Relaxed point defects in W5S12Ag2 (P2)

Each is one defect in a periodic cell, named by the atoms that it adds and removes. Nearby atoms may have rearranged, and its site needn't be the most stable one. Unless it was free, the lattice is the bulk crystal's, which may come from another functional.

One W vacancy (Ag8S48W19), relaxed in r2SCAN+rVV10:
75
Lattice="-12.503 0 0.071 31.2574 11.1549 -0.1775 18.5551 0 -12.0642" pbc="T T T"
W 17.009 2.76 -12.051
W 23.259 2.763 -12.085
W 24.82 5.551 -12.085
W 27.949 5.555 -12.106
S 27.957 7.412 -10.554
S 31.079 7.407 -10.587
S 34.196 7.402 -10.605
S 32.644 10.181 -10.604
S 35.769 10.198 -10.615
S 38.893 10.195 -10.62
S 42.025 10.194 -10.649
S 12.331 1.817 -10.471
S 15.454 1.82 -10.483
S 18.591 1.818 -10.519
S 17.023 4.614 -10.485
S 20.143 4.609 -10.524
S 23.257 4.618 -10.526
S 26.396 4.608 -10.536
S 24.819 7.411 -10.537
S 9.2 1.823 -10.449
S 23.188 8.473 -7.603
S 11.299 3.025 -7.471
S 25.964 6.288 -7.51
S 29.625 8.545 -7.497
S 1.148 0.443 -7.384
S 17.487 2.583 -7.363
S 19.666 6.078 -7.439
S 6.596 1.309 -6.966
Ag 37.201 10.195 -6.889
Ag 2.887 1.906 -6.39
W 24.602 7.458 -6.186
W 12.526 1.794 -6.061
Ag 21.498 7.238 -6.065
W 18.381 7.28 -6.066
Ag 27.772 7.456 -6.1
Ag 30.96 10.128 -6.113
Ag 18.42 4.418 -6.005
Ag 12.435 4.651 -5.864
Ag 9.851 2.897 -5.488
S 25.843 8.873 -4.992
S 7.018 1.302 -4.923
S 13.927 2.994 -4.769
S 17.041 6.066 -4.747
S 23.44 6.236 -4.706
S 19.687 8.439 -4.669
S -1.319 0.769 -4.549
S 7.682 3.201 -4.535
S 14.071 4.617 -1.652
S 15.633 7.402 -1.668
S 18.755 7.391 -1.66
S 21.876 7.4 -1.686
S 20.325 10.189 -1.683
S 23.447 10.194 -1.711
S 26.576 10.195 -1.73
S 29.699 10.185 -1.741
S 0.008 1.831 -1.57
S 3.139 1.826 -1.587
S 6.258 1.833 -1.594
S 4.704 4.608 -1.582
S 7.823 4.628 -1.589
S 10.941 4.606 -1.617
S 12.503 7.398 -1.647
S -3.119 1.831 -1.547
W 25.022 11.128 -0.155
W 28.146 11.131 -0.171
W 12.517 5.551 -0.076
W 10.952 8.343 -0.074
W 14.076 8.338 -0.099
W 17.199 8.339 -0.105
W 20.327 8.34 -0.114
W 18.77 11.129 -0.122
W 21.896 11.131 -0.131
W -4.671 2.765 0.027
W 1.583 2.763 -0.021
W 3.139 5.552 -0.029
